Relaxed structures from a DFT study of these cases:
- an inhibitor layer of (dimethylamino)dimethyl(octyl)silane (bound by SiMe2(nOct)(NMe2) + H* → SiC10H23* + C2H7N) on amorphous SiO2 with 4.1 OH per nm²
- a full inhibitor layer of (dimethylamino)dimethyl(octyl)silane (bound by SiMe2(nOct)(NMe2) + H* → SiC10H23* + C2H7N) on amorphous SiO2 with 4.1 OH per nm²

They can include metastable forms and reference structures, such as a clean host or a free molecule. Learned potentials proposed many of the starting structures, and made any amorphous part.

A slab (H12O60Si29), relaxed in r2SCAN+rVV10 with the first 34 atoms held:
101
Lattice="12.0481 0 0 -0.1842 12.0409 0 0 0 35" pbc="T T F"
H 6.495 8.504 6
H 1.397 2.37 6.221
H 5.891 4.253 6.189
H 11.44 11.547 6.236
O 0.269 11.591 6.618
O 0.771 2.226 6.933
O 8.161 3.645 7.092
H 10.633 4.226 7.212
Si 6.606 3.958 7.436
Si 6.571 8.685 7.449
Si 0.771 0.764 7.654
O 7.192 10.182 7.743
H 2.94 4.14 7.884
Si 9.444 3.98 8.027
O 5.941 2.668 8.147
O 7.549 7.546 8.092
O 5.076 8.57 8.086
O 2.237 0.405 8.21
O 6.488 5.182 8.481
O 9.145 0.083 8.704
O 11.695 0.874 8.784
O 9.067 5.368 8.81
O 3.884 10.753 8.875
O 9.703 2.679 8.951
Si 7.654 6.183 8.968
Si 7.948 10.878 9.001
Si 3.326 0.06 9.346
Si 10.2 1.178 9.301
Si 4.285 9.267 9.312
O 8.806 9.659 9.647
O 2.968 8.441 9.835
O 6.863 11.426 10.101
O 5.329 9.28 10.562
O 2.308 11.819 10.685
Si 3.017 4.295 9.329
O 3.015 5.892 9.455
O 4.471 1.165 9.66
Si 5.367 2.514 9.67
O 4.386 3.748 9.988
O 1.809 3.596 10.158
O 7.321 6.419 10.536
Si 2.854 7.019 10.569
O 6.53 2.623 10.811
O 10.352 1.095 10.902
Si 9.197 9.472 11.215
O 1.409 6.782 11.274
O 11.73 3.278 11.549
O 10.683 9.994 11.5
O 4.136 7.027 11.574
Si 1.298 3.309 11.67
O 9.001 7.959 11.715
Si 7.107 11.491 11.704
O 9.043 3.181 11.777
Si 10.453 2.364 11.913
Si 4.96 8.401 11.91
O 7.967 0.862 12.033
Si 7.61 2.434 12.011
Si 7.655 7.082 11.966
Si 2.011 0.28 12.142
O 8.18 10.362 12.103
O 1.947 1.913 12.218
O 0.336 11.779 12.373
O 6.407 7.998 12.49
O 1.688 4.569 12.651
Si 1.179 6.12 12.741
O 5.864 11.324 12.725
O 3.964 9.255 12.846
Si 11.428 10.57 12.811
O 7.94 6.051 13.171
O 11.714 6.142 13.344
O 2.766 11.621 13.269
O 10.729 1.828 13.404
O 0.229 9.309 13.362
O 7.134 2.755 13.524
O 1.966 7.169 13.714
O 10.369 11.217 13.882
Si 3.371 10.275 13.956
Si 1.175 8.45 14.367
Si 5.954 11.276 14.377
Si 10.307 0.696 14.469
H 8.011 10.401 14.465
Si 8.235 6.46 14.731
O 8.749 0.929 14.807
Si 11.196 6.604 14.834
O 9.704 7.183 14.757
Si 7.388 1.848 14.876
O 2.283 9.496 14.883
O 7.138 10.261 14.851
O 4.576 10.671 14.937
O 6.229 0.726 14.951
H 7.027 8.34 15.133
O 7.111 7.403 15.368
O 0.153 7.753 15.422
O 8.344 5.11 15.631
O 11.263 0.95 15.751
O 11.11 5.314 15.831
H 11.846 4.707 15.922
H 9.25 4.926 15.928
H 7.541 3.697 16.069
O 7.324 2.751 16.186
H 11.155 0.405 16.532

A slab (C30H78O60Si32), relaxed in r2SCAN+rVV10 with the first 34 atoms held:
200
Lattice="12.0481 0 0 -0.1842 12.0409 0 0 0 35" pbc="T T F"
H 6.495 8.504 6
H 1.397 2.37 6.221
H 5.891 4.253 6.189
H 11.44 11.547 6.236
O 0.269 11.591 6.618
O 0.771 2.226 6.933
O 8.161 3.645 7.092
H 10.633 4.226 7.212
Si 6.606 3.958 7.436
Si 6.571 8.685 7.449
Si 0.771 0.764 7.654
O 7.192 10.182 7.743
H 2.94 4.14 7.884
Si 9.444 3.98 8.027
O 5.941 2.668 8.147
O 7.549 7.546 8.092
O 5.076 8.57 8.086
O 2.237 0.405 8.21
O 6.488 5.182 8.481
O 9.145 0.083 8.704
O 11.695 0.874 8.784
O 9.067 5.368 8.81
O 3.884 10.753 8.875
O 9.703 2.679 8.951
Si 7.654 6.183 8.968
Si 7.948 10.878 9.001
Si 3.326 0.06 9.346
Si 10.2 1.178 9.301
Si 4.285 9.267 9.312
O 8.806 9.659 9.647
O 2.968 8.441 9.835
O 6.863 11.426 10.101
O 5.329 9.28 10.562
O 2.308 11.819 10.685
Si 3.012 4.298 9.33
O 3.035 5.894 9.452
O 4.475 1.16 9.662
Si 5.365 2.513 9.668
O 4.376 3.738 9.992
O 1.793 3.619 10.158
O 7.306 6.439 10.528
Si 2.862 7.018 10.567
O 6.527 2.63 10.813
O 10.322 1.086 10.906
Si 9.202 9.462 11.208
O 1.417 6.785 11.261
O 10.695 9.984 11.445
O 11.72 3.249 11.556
O 4.141 7.028 11.579
Si 1.285 3.319 11.671
O 9.004 7.951 11.719
Si 7.106 11.462 11.713
O 9.039 3.155 11.817
Si 10.451 2.333 11.944
Si 4.964 8.403 11.911
Si 7.596 2.428 12.017
Si 7.656 7.08 11.965
Si 1.989 0.303 12.122
O 7.915 0.85 12.075
O 8.191 10.351 12.092
O 1.967 1.935 12.211
O 0.297 11.841 12.3
O 6.406 7.994 12.511
O 1.658 4.58 12.652
Si 1.144 6.129 12.722
Si 11.434 10.596 12.74
O 5.87 11.247 12.743
O 3.956 9.255 12.844
O 7.939 5.992 13.114
O 0.319 9.375 13.245
O 11.662 6.215 13.255
O 2.708 11.622 13.263
O 10.741 1.791 13.429
O 7.097 2.761 13.535
O 1.933 7.157 13.722
O 10.375 11.201 13.818
Si 3.333 10.282 13.932
Si 1.146 8.476 14.308
Si 5.939 11.219 14.394
Si 10.299 0.64 14.477
Si 8.288 6.207 14.696
O 8.753 0.981 14.819
Si 7.368 1.797 14.827
Si 11.224 6.582 14.804
O 9.683 7.034 14.796
O 6.214 0.687 14.947
H 7.177 9.385 14.852
O 2.276 9.477 14.873
O 4.512 10.704 14.927
O 7.153 10.342 14.982
H 4.246 5.758 15.198
O 0.051 7.875 15.332
O 8.583 4.822 15.444
O 7.119 7.098 15.38
H 5.433 4.521 15.614
O 11.566 5.328 15.724
O 11.149 0.736 15.83
H 7.92 4.217 15.81
C 4.892 5.388 16
H 10.433 9.716 16.134
O 7.231 2.73 16.166
H 2.031 3.621 16.213
H 4.315 8.48 16.164
H 0.605 2.58 16.287
Si 6.028 6.744 16.594
H 1.21 10.716 16.656
H 6.597 2.433 16.821
C 1.175 3.337 16.831
H 4.244 5.043 16.812
H 1.625 0.382 16.921
C 5.043 8.27 16.948
C 10.161 10.285 17.024
H 9.089 10.497 16.964
H 5.664 9.159 17.07
Si 0.106 4.817 17.181
Si 11.157 11.846 17.2
H 2.033 6.291 17.295
C 0.943 11.536 17.332
H 1.558 2.876 17.746
H 8.888 7.199 17.731
H 10.088 3.616 17.766
C 1.15 6.173 17.94
H 0.633 7.138 17.898
H 4.483 8.123 17.875
H 10.325 9.636 17.888
H 7.412 5.26 18.045
C 6.982 6.265 18.132
H 3.246 10.151 18.083
H 3.47 11.88 18.124
C 10.679 4.406 18.234
H 10.039 5.287 18.316
H 7.714 8.296 18.406
H 9.683 1.096 18.502
C 8.09 7.267 18.482
C 10.716 0.777 18.662
C 3.022 11.044 18.678
C 1.512 11.249 18.724
H 11.317 1.668 18.85
H 6.258 6.215 18.955
H 10.951 4.087 19.243
H 3.681 6.322 19.158
H 1.034 10.361 19.16
H 5.605 11.443 19.186
H 1.464 0.04 19.401
C 1.601 5.879 19.377
H 10.693 7.635 19.379
H 1.818 4.81 19.508
H 2.701 7.726 19.529
H 5.399 9.739 19.514
H 10.738 0.159 19.564
C 2.843 6.666 19.779
C 8.681 7.068 19.875
H 9.688 8.967 19.918
C 5.202 10.737 19.925
H 8.924 6.009 20.026
C 3.696 10.946 20.04
H 0.78 6.1 20.07
C 9.925 7.914 20.114
H 7.854 11.22 20.261
H 7.919 7.309 20.626
H 3.251 10.129 20.624
H 3.498 11.865 20.606
H 7.573 9.568 20.764
H 4.79 8.009 21.048
H 0.456 8.326 20.956
H 5.354 6.351 21.055
C 7.451 10.611 21.079
C 3.225 6.541 21.249
C 5.963 10.904 21.232
C 4.639 7.034 21.531
C 10.504 7.795 21.517
H 11.528 9.689 21.461
H 3.14 5.494 21.565
H 5.827 11.927 21.604
H 10.741 6.744 21.73
C 11.76 8.642 21.698
H 2.508 7.102 21.86
H 5.536 10.244 21.998
H 9.737 8.09 22.243
H 9.314 10.644 22.201
C 8.255 10.864 22.347
H 6.757 8.294 22.64
H 8.171 11.907 22.662
H 7.044 6.589 22.903
C 4.975 7.156 23.011
C 0.328 8.571 23.093
H 1.302 9.072 23.077
H 7.901 10.241 23.173
C 6.452 7.441 23.257
H 0.529 7.523 23.344
H 4.692 6.232 23.532
H 4.367 7.954 23.456
H 11.305 10.25 23.95
C 11.51 9.201 24.178
H 10.549 8.692 24.274
C 6.778 7.725 24.716
H 7.845 7.905 24.862
H 6.24 8.607 25.072
H -0.046 9.161 25.151
H 6.492 6.885 25.354
